Relaxed crystal structures

Dy15H4O15F11 (Cm), relaxed in r2SCAN:
{"group": "Cm", "cell": {"a": 6.542, "b": 11.329, "c": 15.836, "beta": 97.91}, "sites": [["Dy", "2a", 0, 0, 0], ["Dy", "4b", 0.0034, 0.3323, 0.0012], ["Dy", "2a", 0.4082, 0, 0.2155], ["Dy", "4b", 0.4058, 0.3326, 0.2145], ["Dy", "2a", 0.8003, 0, 0.3959], ["Dy", "4b", 0.8003, 0.3332, 0.3959], ["Dy", "2a", 0.2074, 0, 0.6167], ["Dy", "4b", 0.2073, 0.3334, 0.6167], ["Dy", "2a", 0.6009, 0, 0.7976], ["Dy", "4b", 0.601, 0.3332, 0.7975], ["F", "2a", 0.3614, 0, 0.0659], ["H", "4b", 0.3531, 0.3305, 0.0635], ["F", "2a", 0.0463, 0, 0.1465], ["H", "4b", 0.0545, 0.3301, 0.1485], ["O", "2a", 0.7491, 0, 0.2489], ["O", "4b", 0.7526, 0.3332, 0.2489], ["O", "2a", 0.4545, 0, 0.3596], ["O", "4b", 0.4549, 0.3335, 0.3589], ["F", "2a", 0.155, 0, 0.4611], ["F", "4b", 0.1556, 0.3331, 0.461], ["F", "2a", 0.8508, 0, 0.5479], ["F", "4b", 0.8512, 0.3334, 0.5479], ["O", "2a", 0.5523, 0, 0.6514], ["O", "4b", 0.5521, 0.3333, 0.6513], ["O", "2a", 0.2553, 0, 0.7603], ["O", "4b", 0.2552, 0.3333, 0.7605], ["F", "2a", 0.9547, 0, 0.8564], ["F", "4b", 0.9537, 0.3336, 0.8571], ["O", "2a", 0.658, 0, 0.9603], ["O", "4b", 0.6538, 0.3329, 0.9604]]}

Nd6Dy9H4O15F11 (Cm), relaxed in r2SCAN:
{"group": "Cm", "cell": {"a": 6.665, "b": 11.544, "c": 16.09, "beta": 97.93}, "sites": [["Dy", "2a", 0, 0, 0], ["Dy", "4b", -0.0036, 0.3345, 0], ["Dy", "2a", 0.4016, 0, 0.2121], ["Dy", "4b", 0.4018, 0.3333, 0.2126], ["Dy", "2a", 0.7935, 0, 0.3873], ["Dy", "4b", 0.7933, 0.3333, 0.3873], ["Nd", "2a", 0.201, 0, 0.6101], ["Nd", "4b", 0.201, 0.3333, 0.6101], ["Nd", "2a", 0.5987, 0, 0.8035], ["Nd", "4b", 0.5988, 0.3334, 0.8035], ["H", "2a", 0.3505, 0, 0.0587], ["F", "4b", 0.3516, 0.3333, 0.0618], ["F", "2a", 0.0505, 0, 0.1461], ["F", "4b", 0.0442, 0.3354, 0.1461], ["O", "2a", 0.7472, 0, 0.2445], ["O", "4b", 0.7451, 0.3326, 0.2445], ["O", "2a", 0.4481, 0, 0.3515], ["O", "4b", 0.4484, 0.3333, 0.3524], ["F", "2a", 0.1478, 0, 0.4486], ["F", "4b", 0.1468, 0.3337, 0.4486], ["F", "2a", 0.8432, 0, 0.5359], ["F", "4b", 0.8428, 0.3332, 0.5359], ["O", "2a", 0.547, 0, 0.6483], ["O", "4b", 0.5471, 0.3334, 0.6484], ["O", "2a", 0.2517, 0, 0.7621], ["O", "4b", 0.2516, 0.3333, 0.7621], ["H", "2a", 0.9513, 0, 0.8637], ["H", "4b", 0.9526, 0.3329, 0.8637], ["O", "2a", 0.6491, 0, 0.9616], ["O", "4b", 0.6527, 0.3345, 0.9616]]}

Dy9Y6H4O15F11 (Cm), relaxed in r2SCAN:
{"group": "Cm", "cell": {"a": 6.54, "b": 11.328, "c": 15.793, "beta": 97.93}, "sites": [["Dy", "2a", 0, 0, 0], ["Dy", "4b", -0.0034, 0.3345, 0], ["Dy", "2a", 0.4045, 0, 0.2202], ["Dy", "4b", 0.4045, 0.3333, 0.2203], ["Dy", "2a", 0.7985, 0, 0.4017], ["Dy", "4b", 0.7982, 0.3332, 0.4017], ["Y", "2a", 0.2057, 0, 0.6239], ["Y", "4b", 0.2057, 0.3333, 0.6239], ["Y", "2a", 0.5999, 0, 0.8062], ["Y", "4b", 0.5998, 0.3333, 0.8062], ["H", "2a", 0.3514, 0, 0.0608], ["F", "4b", 0.3528, 0.3333, 0.065], ["F", "2a", 0.0528, 0, 0.1507], ["F", "4b", 0.0456, 0.3357, 0.1507], ["O", "2a", 0.7506, 0, 0.2546], ["O", "4b", 0.7486, 0.3327, 0.2546], ["O", "2a", 0.4523, 0, 0.3635], ["O", "4b", 0.4525, 0.3333, 0.3643], ["F", "2a", 0.1538, 0, 0.4664], ["F", "4b", 0.153, 0.3336, 0.4664], ["F", "2a", 0.8492, 0, 0.5536], ["F", "4b", 0.8488, 0.3332, 0.5536], ["O", "2a", 0.5502, 0, 0.6575], ["O", "4b", 0.5503, 0.3334, 0.6576], ["O", "2a", 0.2544, 0, 0.7698], ["O", "4b", 0.2543, 0.3333, 0.7697], ["H", "2a", 0.951, 0, 0.8618], ["H", "4b", 0.952, 0.333, 0.8618], ["O", "2a", 0.6494, 0, 0.9593], ["O", "4b", 0.6516, 0.3341, 0.9593]]}

Dy(CN2)F (Cmcm), relaxed in r2SCAN:
{"group": "Cmcm", "cell": {"a": 3.482, "b": 9.056, "c": 7.41}, "sites": [["Dy", "4c", 0, 0.7317, 0.25], ["F", "4c", 0, 0.3887, 0.25], ["C", "4a", 0, 0, 0], ["N", "8f", 0, 0.1275, 0.054]]}

Pr6Dy9H4O15F11 (Cm), relaxed in r2SCAN:
{"group": "Cm", "cell": {"a": 6.696, "b": 11.598, "c": 16.163, "beta": 97.94}, "sites": [["Dy", "2a", 0, 0, 0], ["Dy", "4b", -0.0038, 0.3346, 0], ["Dy", "2a", 0.4009, 0, 0.2103], ["Dy", "4b", 0.4011, 0.3333, 0.2108], ["Dy", "2a", 0.7922, 0, 0.3838], ["Dy", "4b", 0.792, 0.3333, 0.3838], ["Pr", "2a", 0.1998, 0, 0.607], ["Pr", "4b", 0.1998, 0.3333, 0.607], ["Pr", "2a", 0.5984, 0, 0.8029], ["Pr", "4b", 0.5985, 0.3334, 0.8029], ["H", "2a", 0.3502, 0, 0.0581], ["F", "4b", 0.3511, 0.3333, 0.061], ["F", "2a", 0.0499, 0, 0.145], ["F", "4b", 0.0438, 0.3354, 0.145], ["O", "2a", 0.7462, 0, 0.2422], ["O", "4b", 0.7442, 0.3326, 0.2422], ["O", "2a", 0.447, 0, 0.3486], ["O", "4b", 0.4473, 0.3333, 0.3495], ["F", "2a", 0.1462, 0, 0.4444], ["F", "4b", 0.1452, 0.3337, 0.4444], ["F", "2a", 0.8416, 0, 0.5317], ["F", "4b", 0.8412, 0.3332, 0.5317], ["O", "2a", 0.5462, 0, 0.6462], ["O", "4b", 0.5462, 0.3334, 0.6463], ["O", "2a", 0.251, 0, 0.7604], ["O", "4b", 0.2509, 0.3333, 0.7604], ["H", "2a", 0.9513, 0, 0.8642], ["H", "4b", 0.9527, 0.3329, 0.8642], ["O", "2a", 0.6488, 0, 0.9621], ["O", "4b", 0.6529, 0.3347, 0.9621]]}

Pr6Dy9H4O15F11 (Amm2), relaxed in r2SCAN:
{"group": "Amm2", "cell": {"a": 17.82, "b": 10.565, "c": 6.042}, "sites": [["Dy", "2a", 0, 0, 0], ["Dy", "4c", 0.2026, 0, -0.0032], ["Dy", "4c", 0.3992, 0, -0.0034], ["Pr", "8f", 0.1028, 0.3337, -0.0004], ["Dy", "8f", 0.3014, 0.3326, -0.0018], ["Pr", "4e", 0.5, 0.334, -0.0004], ["O", "4c", 0.1012, 0, 0.2597], ["O", "4c", 0.3015, 0, 0.2796], ["O", "2b", 0.5, 0, 0.2605], ["O", "8f", 0.1027, 0.129, 0.8706], ["O", "8f", 0.301, 0.1341, 0.8599], ["O", "4e", 0.5, 0.1286, 0.8701], ["F", "2a", 0, 0, 0.5991], ["F", "4d", 0, 0.2979, 0.7006], ["H", "4c", 0.2034, 0, 0.5935], ["H", "4c", 0.3989, 0, 0.595], ["F", "8f", 0.206, 0.2995, 0.704], ["F", "8f", 0.3965, 0.2985, 0.702]]}
